Relaxed structures: Pm-3n Nb3Au(110) on C2/c SrAl4O7(001)

3 cells of Nb3Au(110) on 2 of SrAl4O7(001), with [1-11] along [010]; the film is strained by +2.1% and +0.0% in the plane and −1.1% along its normal. The learned potential PET-MAD placed the film on the substrate, for up to three pairs of terminations. DFT then relaxed up to 6 Å on each side of the interface, with the rest of the substrate held and the rest of the film rigid, and the same atoms of each slab alone.

The interface (56 Al, 24 Au, 72 Nb, 98 O and 14 Sr atoms), relaxed in r2SCAN+rVV10:
264
Lattice="-5.1318 7.4076 0 -10.6926 -7.4076 0 0 0 46.08" pbc="T T F"
O -10.312 3.321 6.858
O -2.399 3.321 6.858
O -10.161 -6.094 7.017
O -7.38 1.314 7.017
O -14.143 -1.372 7.374
O -6.231 -1.372 7.374
O -9.19 -0.675 7.452
O -1.278 -0.675 7.452
Sr -10.671 1.319 7.627
Sr -2.759 1.319 7.627
Al -15.4 -0.3 7.66
Al -7.488 -0.3 7.66
Al -9.097 -5.103 7.814
Al -6.316 2.304 7.814
Al -13.264 -2.75 7.874
Al -5.352 -2.75 7.874
O -9.17 -3.479 8.222
O -6.39 3.929 8.222
Al -9.922 -1.957 8.275
Al -7.141 5.45 8.275
O -11.653 -2.025 8.508
O -3.741 -2.025 8.508
O -13.058 1.572 8.859
O -5.146 1.572 8.859
O -5.875 -3.346 9.512
O -3.095 4.062 9.512
O -15.261 -0.106 9.555
O -7.349 -0.106 9.555
O -9.68 1.507 9.959
O -1.768 1.507 9.959
O -9.772 -1.424 10.111
Al -13.706 0.538 10.146
Al -5.794 0.539 10.146
O -6.992 5.983 10.111
Al -11.573 -1.785 10.275
Al -3.66 -1.785 10.275
Sr -8.083 -3.609 10.464
Al -8.849 0.094 10.459
Al -0.937 0.094 10.459
Sr -5.303 3.799 10.464
Al -10.187 3.017 10.626
Al -2.275 3.017 10.626
O -12.531 -0.51 10.864
O -4.619 -0.509 10.864
O -11.681 -3.277 11.233
O -8.9 4.131 11.233
O -8.967 -5.774 11.479
O -6.186 1.633 11.479
O -11.263 2.734 11.983
O -3.351 2.734 11.983
O -8.483 0.217 12.246
O -0.571 0.217 12.246
O -7.747 -2.526 12.631
O -4.966 4.882 12.631
Al -10.048 -6.008 12.825
Al -7.268 1.4 12.825
Al -11.4 -3.07 12.986
Al -8.62 4.337 12.986
O -10.554 -1.552 13.063
O -2.642 -1.552 13.063
Al -8.835 -1.294 13.14
Sr -12.014 0.555 13.063
Sr -4.102 0.555 13.063
Al -6.055 6.114 13.14
Al -6.561 -3.591 13.301
Al -3.78 3.816 13.301
O -10.629 -4.523 13.495
O -7.848 2.885 13.495
O -12.939 -2.869 13.88
O -5.026 -2.869 13.88
O -14.318 0.618 14.143
O -6.405 0.618 14.143
O -7.16 -4.534 14.642
O -4.38 2.873 14.642
O -8.539 -1.047 14.905
O -5.759 6.361 14.905
O -10.849 0.606 15.29
O -2.937 0.606 15.29
Al -14.917 -0.325 15.484
Al -7.005 -0.325 15.484
Al -12.642 -2.623 15.644
Al -4.73 -2.623 15.644
Sr -9.464 -4.471 15.722
O -10.924 -2.364 15.722
Sr -6.684 2.936 15.722
O -8.143 5.043 15.722
Al -10.078 -0.846 15.799
Al -2.165 -0.846 15.799
Al -11.43 2.091 15.96
Al -3.517 2.091 15.96
O -13.731 -1.391 16.153
O -5.819 -1.391 16.153
O -10.214 3.274 16.538
O -2.302 3.274 16.538
O -10.215 -6.651 16.801
O -7.434 0.757 16.801
O -12.523 1.861 17.301
O -4.611 1.861 17.301
O -9.743 -0.655 17.564
O -1.831 -0.655 17.564
O -9.007 -3.399 17.949
O -6.226 4.009 17.949
Al -8.528 0.527 18.143
Al -0.615 0.527 18.143
Al -12.66 -3.943 18.303
Al -9.88 3.464 18.303
O -11.814 -2.425 18.381
O -3.902 -2.425 18.381
Sr -13.274 -0.318 18.381
Sr -5.361 -0.318 18.381
Al -10.095 -2.166 18.458
Al -7.315 5.241 18.458
Al -7.82 -4.464 18.619
Al -5.04 2.943 18.619
O -11.889 -5.395 18.812
O -9.108 2.012 18.812
O -6.286 -3.742 19.197
O -3.506 3.665 19.197
O -15.525 -0.32 19.37
O -7.652 -0.26 19.445
O -8.392 -5.369 20.003
O -5.635 2.023 19.988
O -9.841 -1.878 20.22
O -7.011 5.505 20.207
O -4.279 -0.289 20.698
O -12.223 -0.25 20.706
Al -5.425 6.18 20.722
Al -8.284 -1.194 20.778
Sr -10.694 -5.263 21.004
Al -5.979 -3.482 20.961
O -12.218 -3.21 21.016
Al -3.218 3.871 20.966
O -9.383 4.161 21.017
Al -3.418 -1.727 21.113
Sr -7.948 2.094 21.087
Al -11.377 -1.698 21.15
Al -4.814 1.235 21.334
Al -12.694 1.292 21.371
O -7.072 -2.236 21.459
O -4.309 5.098 21.491
O -11.387 2.419 21.906
O -3.524 2.355 21.89
O -8.765 -0.055 22.03
O -0.635 -0.057 21.954
O -5.963 1.143 22.669
O -2.899 -1.546 22.823
O -13.731 1.185 22.798
O -10.033 -3.881 22.851
O -11.149 -1.385 22.931
Al -1.646 -0.386 23.297
Al -9.859 -0.241 23.367
Sr -14.206 -1.131 23.56
Al -3.051 2.516 23.636
O -12.979 -3.333 23.737
O -5.07 -3.174 23.689
Sr -6.663 -1.236 23.701
Al -11.023 2.698 23.681
Al -11.218 -3.016 23.85
Al -9.076 -4.887 23.941
O -2.08 1.125 24.01
O -7.42 3.243 23.953
Al -8.553 4.677 24.07
O -10.214 1.249 24.214
Al -6.079 2.031 24.203
O -7.417 -4.34 24.484
O -8.89 -0.946 24.649
O -5.817 6.386 24.631
O -4.416 2.466 24.746
Nb -1.068 0.891 25.925
Nb -8.865 0.683 26.117
Nb -7.772 3.08 26.12
Nb -9.656 -2.049 26.23
Nb -10.68 -4.348 26.287
Nb -6.81 5.599 26.296
Nb -7.684 -4.071 26.552
Nb -3.12 3.01 26.711
Nb -4.727 -2.05 26.769
Nb -5.711 0.887 26.774
Nb -11.917 0.521 27.057
Nb -14.51 -1.638 27.189
Au -7.371 -1.29 27.61
Au -3.122 0.158 27.648
Au -10.116 2.668 27.605
Au -9.425 -6.223 27.729
Au -11.919 -2.375 27.732
Au -5.682 3.636 27.809
Nb -10.088 -0.223 28.582
Nb -7.437 1.477 28.613
Nb -12.147 -5.169 28.693
Nb -9.236 -3.409 28.735
Nb -8.329 4.734 28.664
Nb -5.647 6.53 28.671
Nb -5.281 -0.602 29.498
Nb -12.261 1.888 29.458
Nb -6.256 -3.041 29.591
Nb -4.353 1.867 29.599
Nb -3.477 4.348 29.566
Nb -13.206 -0.575 29.669
Nb -8.37 -0.908 30.439
Nb -9.234 2.202 30.413
Nb -10.238 -5.827 30.474
Nb -11.097 -2.751 30.48
Nb -2.241 -0.28 30.492
Nb -6.549 4.038 30.513
Au -8.444 -3.675 31.408
Au -4.025 -2.441 31.409
Au -11.01 0.028 31.409
Au -6.591 1.263 31.408
Au -2.171 2.497 31.409
Au -4.737 6.201 31.408
Nb -12.811 -2.117 32.305
Nb -6.643 -1.53 32.305
Nb -3.972 0.352 32.305
Nb -13.628 0.94 32.305
Nb -10.957 2.821 32.305
Nb -4.789 3.409 32.305
Nb -10.657 -4.293 33.213
Nb -9.724 -1.824 33.245
Nb -8.803 0.646 33.213
Nb -0.885 0.645 33.245
Nb -7.871 3.115 33.245
Nb -6.949 5.584 33.213
Nb -7.569 -4 34.15
Nb -14.555 -1.531 34.15
Nb -5.716 0.938 34.15
Nb -4.9 -2.117 34.15
Nb -11.886 0.352 34.15
Nb -3.047 2.821 34.15
Au -9.373 -6.148 35.038
Au -11.934 -2.443 35.04
Au -7.519 -1.209 35.038
Au -3.095 0.026 35.04
Au -10.081 2.495 35.04
Au -5.666 3.729 35.038
Nb -11.943 -5.247 35.982
Nb -9.364 -3.342 35.987
Nb -10.089 -0.308 35.982
Nb -7.511 1.597 35.987
Nb -8.236 4.63 35.982
Nb -5.657 6.535 35.987
Nb -6.231 -3.061 36.833
Nb -13.216 -0.591 36.833
Nb -5.313 -0.59 36.82
Nb -12.298 1.88 36.82
Nb -4.378 1.878 36.833
Nb -3.459 4.349 36.82
Nb -10.194 -5.86 37.777
Nb -11.113 -2.721 37.779
Nb -8.34 -0.922 37.777
Nb -2.274 -0.252 37.779
Nb -9.259 2.218 37.779
Nb -6.486 4.017 37.777
Au -8.504 -3.67 38.658
Au -3.957 -2.444 38.657
Au -10.942 0.025 38.657
Au -6.651 1.269 38.658
Au -2.103 2.494 38.657
Au -4.797 6.207 38.658
Nb -12.92 -2.063 39.313
Nb -6.525 -1.591 39.313
Nb -4.081 0.406 39.313
Nb -13.51 0.878 39.313
Nb -11.066 2.876 39.313
Nb -4.671 3.347 39.313

The strained slab of Pm-3n Nb3Au(110) alone (24 Au and 72 Nb atoms), relaxed in r2SCAN+rVV10:
96
Lattice="-5.1318 7.4076 0 -10.6926 -7.4076 0 0 0 26.88" pbc="T T F"
Nb -0.84 0.686 6.936
Nb -7.829 3.141 6.925
Nb -10.609 -4.269 6.98
Nb -9.68 -1.794 6.96
Nb -8.742 0.686 6.988
Nb -6.9 5.612 6.995
Nb -7.565 -4.061 7.631
Nb -4.795 -2.003 7.623
Nb -14.559 -1.581 7.627
Nb -11.791 0.473 7.63
Nb -5.715 0.894 7.625
Nb -2.95 2.929 7.625
Au -9.255 -6.219 8.341
Au -11.97 -2.309 8.329
Au -7.386 -1.281 8.328
Au -3.121 0.166 8.337
Au -10.101 2.635 8.34
Au -5.546 3.654 8.335
Nb -11.945 -5.155 9.329
Nb -9.267 -3.362 9.318
Nb -10.09 -0.223 9.318
Nb -7.412 1.57 9.329
Nb -8.234 4.715 9.322
Nb -5.565 6.515 9.321
Nb -5.255 -0.56 10.212
Nb -12.244 1.911 10.213
Nb -3.411 4.383 10.211
Nb -6.189 -3.025 10.317
Nb -13.167 -0.56 10.316
Nb -4.332 1.911 10.316
Nb -10.164 -5.823 11.163
Nb -11.048 -2.703 11.161
Nb -8.309 -0.882 11.161
Nb -2.205 -0.236 11.166
Nb -9.193 2.24 11.163
Nb -6.458 4.061 11.165
Au -8.395 -3.644 12.093
Au -3.976 -2.41 12.094
Au -10.961 0.06 12.094
Au -6.542 1.295 12.093
Au -2.122 2.529 12.094
Au -4.688 6.233 12.093
Nb -12.762 -2.085 12.99
Nb -6.594 -1.498 12.99
Nb -3.923 0.384 12.99
Nb -13.579 0.971 12.99
Nb -10.908 2.853 12.99
Nb -4.74 3.441 12.99
Nb -10.607 -4.261 13.897
Nb -9.675 -1.792 13.93
Nb -8.754 0.677 13.897
Nb -0.836 0.677 13.93
Nb -7.822 3.146 13.93
Nb -6.9 5.616 13.897
Nb -7.52 -3.968 14.835
Nb -4.851 -2.085 14.835
Nb -14.506 -1.499 14.835
Nb -11.837 0.384 14.835
Nb -5.667 0.97 14.835
Nb -2.998 2.853 14.835
Au -9.324 -6.116 15.723
Au -11.885 -2.411 15.725
Au -7.47 -1.177 15.723
Au -3.046 0.058 15.725
Au -10.032 2.527 15.725
Au -5.616 3.761 15.723
Nb -11.894 -5.215 16.667
Nb -9.315 -3.31 16.672
Nb -10.04 -0.277 16.667
Nb -7.462 1.629 16.672
Nb -8.187 4.662 16.667
Nb -5.608 6.567 16.672
Nb -6.182 -3.029 17.517
Nb -13.167 -0.559 17.517
Nb -5.263 -0.558 17.505
Nb -12.249 1.911 17.505
Nb -4.328 1.91 17.517
Nb -3.41 4.381 17.505
Nb -10.145 -5.828 18.462
Nb -11.064 -2.689 18.464
Nb -8.291 -0.89 18.462
Nb -2.225 -0.22 18.464
Nb -9.21 2.249 18.464
Nb -6.437 4.048 18.462
Au -8.455 -3.638 19.343
Au -3.908 -2.412 19.342
Au -10.893 0.057 19.342
Au -6.601 1.301 19.343
Au -2.054 2.526 19.342
Au -4.748 6.239 19.343
Nb -12.871 -2.031 19.998
Nb -6.476 -1.559 19.998
Nb -4.032 0.438 19.998
Nb -13.461 0.91 19.998
Nb -11.017 2.907 19.998
Nb -4.622 3.379 19.998

The interface (56 Al, 24 Au, 72 Nb, 98 O and 14 Sr atoms), relaxed in r2SCAN+rVV10:
264
Lattice="-5.1318 7.4076 0 -10.6926 -7.4076 0 0 0 46.08" pbc="T T F"
O -10.312 3.321 6.619
O -2.399 3.321 6.619
O -10.161 -6.094 6.778
O -7.38 1.314 6.778
O -14.143 -1.372 7.135
O -6.231 -1.372 7.135
O -9.19 -0.675 7.213
O -1.278 -0.675 7.213
Al -15.4 -0.3 7.421
Al -7.488 -0.3 7.421
Sr -10.671 1.319 7.388
Sr -2.759 1.319 7.388
Al -9.097 -5.103 7.575
Al -13.264 -2.75 7.635
Al -5.352 -2.75 7.635
Al -6.316 2.304 7.575
O -9.17 -3.479 7.983
Al -9.922 -1.957 8.036
O -6.39 3.929 7.983
Al -7.141 5.45 8.036
O -11.653 -2.025 8.269
O -3.741 -2.025 8.269
O -13.058 1.572 8.62
O -5.146 1.572 8.62
O -5.875 -3.346 9.273
O -15.261 -0.106 9.316
O -7.349 -0.106 9.316
O -3.095 4.062 9.273
O -9.68 1.507 9.72
O -1.768 1.507 9.72
O -9.772 -1.424 9.872
Al -13.706 0.538 9.907
Al -5.794 0.539 9.907
O -6.992 5.983 9.872
Al -11.573 -1.785 10.036
Al -3.66 -1.785 10.036
Sr -8.083 -3.609 10.225
Al -8.849 0.094 10.22
Al -0.937 0.094 10.22
Sr -5.303 3.799 10.225
Al -10.187 3.017 10.387
Al -2.275 3.017 10.387
O -12.531 -0.51 10.625
O -4.619 -0.509 10.625
O -11.681 -3.277 10.994
O -8.9 4.131 10.994
O -8.967 -5.774 11.24
O -6.186 1.633 11.24
O -11.263 2.734 11.744
O -3.351 2.734 11.744
O -8.483 0.217 12.007
O -0.571 0.217 12.007
O -7.747 -2.526 12.392
O -4.966 4.882 12.392
Al -10.048 -6.008 12.586
Al -7.268 1.4 12.586
Al -11.4 -3.07 12.746
Al -8.62 4.337 12.746
O -10.554 -1.552 12.824
O -2.642 -1.552 12.824
Sr -12.014 0.555 12.824
Sr -4.102 0.555 12.824
Al -8.835 -1.294 12.901
Al -6.055 6.114 12.901
Al -6.561 -3.591 13.062
Al -3.78 3.816 13.062
O -10.629 -4.523 13.255
O -7.848 2.885 13.255
O -12.939 -2.869 13.64
O -5.026 -2.869 13.64
O -14.318 0.618 13.903
O -6.405 0.618 13.903
O -7.16 -4.534 14.403
O -4.38 2.873 14.403
O -8.539 -1.047 14.666
O -5.759 6.361 14.666
O -10.849 0.606 15.051
O -2.937 0.606 15.051
Al -14.917 -0.325 15.245
Al -7.005 -0.325 15.245
Al -12.642 -2.623 15.405
Al -4.73 -2.623 15.405
Sr -9.464 -4.471 15.483
O -10.924 -2.364 15.483
Sr -6.684 2.936 15.483
O -8.143 5.043 15.483
Al -10.078 -0.846 15.56
Al -2.165 -0.846 15.56
Al -11.43 2.091 15.721
Al -3.517 2.091 15.721
O -13.731 -1.391 15.914
O -5.819 -1.391 15.914
O -10.214 3.274 16.299
O -2.302 3.274 16.299
O -10.215 -6.651 16.562
O -7.434 0.757 16.562
O -12.523 1.861 17.062
O -4.611 1.861 17.062
O -9.743 -0.655 17.325
O -1.831 -0.655 17.325
O -9.007 -3.399 17.71
O -6.226 4.009 17.71
Al -8.528 0.527 17.904
Al -0.615 0.527 17.904
Al -12.66 -3.943 18.064
O -11.814 -2.425 18.142
O -3.902 -2.425 18.142
Sr -13.274 -0.318 18.142
Sr -5.361 -0.318 18.142
Al -9.88 3.464 18.064
Al -10.095 -2.166 18.219
Al -7.315 5.241 18.219
Al -7.82 -4.464 18.38
Al -5.04 2.943 18.38
O -11.889 -5.395 18.573
O -9.108 2.012 18.573
O -6.286 -3.742 18.958
O -3.506 3.665 18.958
O -15.545 -0.267 19.194
O -7.67 -0.261 19.217
O -8.387 -5.378 19.741
O -5.584 2.004 19.771
O -9.855 -1.913 19.98
O -6.966 5.496 19.978
O -12.184 -0.243 20.41
O -4.119 -0.249 20.38
Al -8.332 -1.164 20.564
Al -5.415 6.202 20.558
Al -5.978 -3.401 20.684
Al -3.253 3.834 20.733
Sr -10.692 -5.312 20.755
O -12.247 -3.283 20.779
Al -11.431 -1.754 20.838
Sr -7.938 2.079 20.766
Al -3.326 -1.666 20.941
O -9.409 4.285 20.901
Al -4.77 1.174 21.121
Al -12.624 1.311 21.069
O -7.108 -2.212 21.229
O -4.236 5.143 21.268
O -11.338 2.481 21.589
O -3.521 2.353 21.723
O -8.924 -0.011 21.756
O -0.614 -0.07 21.857
O -5.823 0.785 22.47
O -13.642 1.257 22.502
O -10.049 -3.902 22.582
O -11.32 -1.482 22.613
O -2.793 -1.537 22.67
O -7.157 3.133 22.762
Al -10.026 -0.329 23.059
Sr -14.06 -1.03 23.306
Al -1.537 -0.396 23.29
Al -11.072 2.664 23.369
Al -3.163 2.475 23.503
Al -8.129 4.322 23.548
Al -8.916 -4.793 23.591
Al -11.165 -3.019 23.599
Sr -6.718 -1.469 23.56
Al -6.288 1.953 23.748
O -12.921 -3.445 23.761
O -10.86 0.994 23.843
O -9.837 3.845 23.767
O -7.378 -3.98 24.041
O -2.357 0.987 24.005
O -9.173 -1.377 24.151
O -4.712 2.651 24.302
O -5.478 6.792 24.626
Au -8.015 0.83 25.347
Au -10.286 -4.378 25.624
Au -6.963 4.579 25.735
Nb -1.24 0.818 25.926
Nb -9.302 3.263 25.903
Nb -9.794 -1.65 25.985
Nb -11.229 1.084 25.979
Nb -12.924 -3.074 26.054
Nb -4.131 -0.275 26.222
Nb -4.662 3.227 26.327
Nb -7.531 -3.919 26.364
Nb -4.599 6.188 26.655
Nb -14.137 1.144 27.088
Nb -7.197 -1.352 27.206
Nb -6.219 1.303 27.17
Nb -12.038 -0.95 27.706
Nb -2.449 -1.377 27.876
Nb -9.429 0.898 27.858
Nb -3.122 1.503 27.864
Nb -11.389 -4.005 28.026
Nb -5.084 -3.378 27.962
Au -7.589 3.176 28.72
Au -3.272 4.37 28.701
Au -9.512 -1.928 28.8
Au -0.539 0.576 28.765
Au -11.964 1.881 28.753
Au -4.979 -0.61 28.878
Nb -9.447 -4.647 29.623
Nb -6.84 -2.809 29.645
Nb -7.646 0.305 29.613
Nb -5.826 5.243 29.633
Nb -13.785 -0.342 29.653
Nb -4.936 2.224 29.68
Nb -11.694 -2.457 30.609
Nb -3.749 -2.461 30.638
Nb -10.748 -0.014 30.564
Nb -2.764 -0.02 30.609
Nb -9.762 2.422 30.608
Nb -1.878 2.491 30.582
Nb -10.43 -7.133 31.503
Nb -7.761 -5.25 31.503
Nb -8.577 -2.195 31.503
Nb -5.908 -0.312 31.503
Nb -6.723 2.743 31.503
Nb -4.054 4.626 31.503
Au -10.379 -4.34 32.401
Au -5.96 -3.105 32.401
Au -12.945 -0.636 32.401
Au -8.525 0.598 32.401
Au -4.106 1.833 32.401
Au -6.672 5.536 32.401
Nb -12.998 -3.43 33.298
Nb -10.327 -1.548 33.298
Nb -4.159 -0.96 33.298
Nb -1.488 0.921 33.298
Nb -11.144 1.509 33.298
Nb -8.473 3.391 33.298
Nb -9.099 -6.192 34.238
Nb -8.167 -3.723 34.205
Nb -7.245 -1.254 34.238
Nb -6.313 1.215 34.205
Nb -5.392 3.685 34.238
Nb -4.46 6.154 34.205
Nb -11.221 -4.032 35.205
Nb -5.11 -3.429 35.168
Nb -2.382 -1.563 35.205
Nb -12.095 -0.96 35.168
Nb -9.367 0.906 35.205
Nb -3.256 1.509 35.168
Au -9.453 -1.872 35.98
Au -5.069 -0.633 35.994
Au -0.614 0.597 35.98
Au -12.055 1.836 35.994
Au -7.6 3.066 35.98
Au -3.216 4.306 35.994
Nb -6.944 -2.765 36.958
Nb -13.93 -0.296 36.958
Nb -5.091 2.173 36.958
Nb -9.479 -4.665 37.148
Nb -7.625 0.273 37.148
Nb -5.771 5.212 37.148
Nb -11.651 -2.49 37.759
Nb -3.744 -2.492 37.763
Nb -10.73 -0.023 37.763
Nb -2.812 -0.021 37.759
Nb -9.797 2.449 37.759
Nb -1.891 2.446 37.763
Nb -10.583 -7.072 38.667
Nb -8.73 -2.134 38.667
Nb -5.756 -0.367 38.719
Nb -12.741 2.102 38.719
Nb -6.876 2.804 38.667
Nb -3.902 4.571 38.719
Au -6.031 -3.077 39.489
Au -13.017 -0.608 39.489
Au -4.178 1.861 39.489

The strained slab of Pm-3n Nb3Au(110) alone (24 Au and 72 Nb atoms), relaxed in r2SCAN+rVV10:
96
Lattice="-5.1318 7.4076 0 -10.6926 -7.4076 0 0 0 28" pbc="T T F"
Au -10.431 -4.319 6.939
Au -8.577 0.618 6.936
Au -6.725 5.556 6.94
Nb -10.119 -1.624 7.686
Nb -1.28 0.843 7.686
Nb -8.267 3.31 7.686
Nb -13.18 -3.367 7.772
Nb -4.341 -0.899 7.773
Nb -11.327 1.57 7.772
Nb -9.06 -6.214 8.624
Nb -8.133 -3.742 8.6
Nb -7.207 -1.276 8.624
Nb -6.28 1.197 8.6
Nb -5.353 3.662 8.625
Nb -4.426 6.135 8.6
Nb -5.024 -3.435 9.259
Nb -12.01 -0.967 9.259
Nb -3.17 1.503 9.26
Nb -11.325 -3.997 9.467
Nb -2.485 -1.527 9.467
Nb -9.47 0.942 9.466
Au -9.48 -1.86 10.393
Au -4.977 -0.656 10.435
Au -0.641 0.61 10.393
Au -11.961 1.813 10.435
Au -7.626 3.079 10.393
Au -3.122 4.283 10.435
Nb -9.45 -4.666 11.214
Nb -6.837 -2.79 11.159
Nb -13.822 -0.32 11.159
Nb -7.597 0.272 11.214
Nb -4.984 2.149 11.16
Nb -5.743 5.21 11.214
Nb -11.639 -2.504 12.195
Nb -3.718 -2.495 12.195
Nb -10.703 -0.026 12.195
Nb -2.799 -0.035 12.194
Nb -9.785 2.435 12.195
Nb -1.865 2.444 12.195
Nb -10.413 -7.137 13.099
Nb -7.744 -5.254 13.098
Nb -8.56 -2.198 13.099
Nb -5.891 -0.315 13.098
Nb -6.706 2.74 13.099
Nb -4.037 4.623 13.098
Au -10.362 -4.344 13.997
Au -5.943 -3.109 13.997
Au -12.928 -0.639 13.997
Au -8.508 0.595 13.997
Au -4.089 1.83 13.997
Au -6.655 5.533 13.997
Nb -12.981 -3.433 14.894
Nb -10.31 -1.551 14.894
Nb -4.141 -0.964 14.894
Nb -1.471 0.918 14.894
Nb -11.127 1.505 14.894
Nb -8.456 3.387 14.894
Nb -9.082 -6.195 15.833
Nb -8.15 -3.727 15.801
Nb -7.228 -1.257 15.833
Nb -6.296 1.212 15.801
Nb -5.375 3.681 15.833
Nb -4.443 6.15 15.801
Nb -11.204 -4.035 16.8
Nb -5.093 -3.433 16.764
Nb -2.365 -1.566 16.8
Nb -12.078 -0.964 16.764
Nb -9.35 0.903 16.8
Nb -3.239 1.506 16.764
Au -9.436 -1.876 17.575
Au -5.052 -0.636 17.59
Au -0.597 0.593 17.575
Au -12.038 1.833 17.59
Au -7.583 3.063 17.575
Au -3.199 4.302 17.59
Nb -6.927 -2.769 18.554
Nb -13.912 -0.3 18.554
Nb -5.073 2.17 18.554
Nb -9.462 -4.668 18.743
Nb -7.608 0.27 18.743
Nb -5.754 5.208 18.743
Nb -11.634 -2.493 19.355
Nb -3.727 -2.496 19.359
Nb -10.713 -0.027 19.359
Nb -2.795 -0.024 19.355
Nb -9.78 2.445 19.355
Nb -1.874 2.443 19.359
Nb -10.566 -7.076 20.263
Nb -8.713 -2.138 20.263
Nb -5.739 -0.37 20.315
Nb -12.724 2.099 20.315
Nb -6.859 2.801 20.263
Nb -3.885 4.568 20.315
Au -6.014 -3.081 21.085
Au -12.999 -0.611 21.085
Au -4.161 1.858 21.085
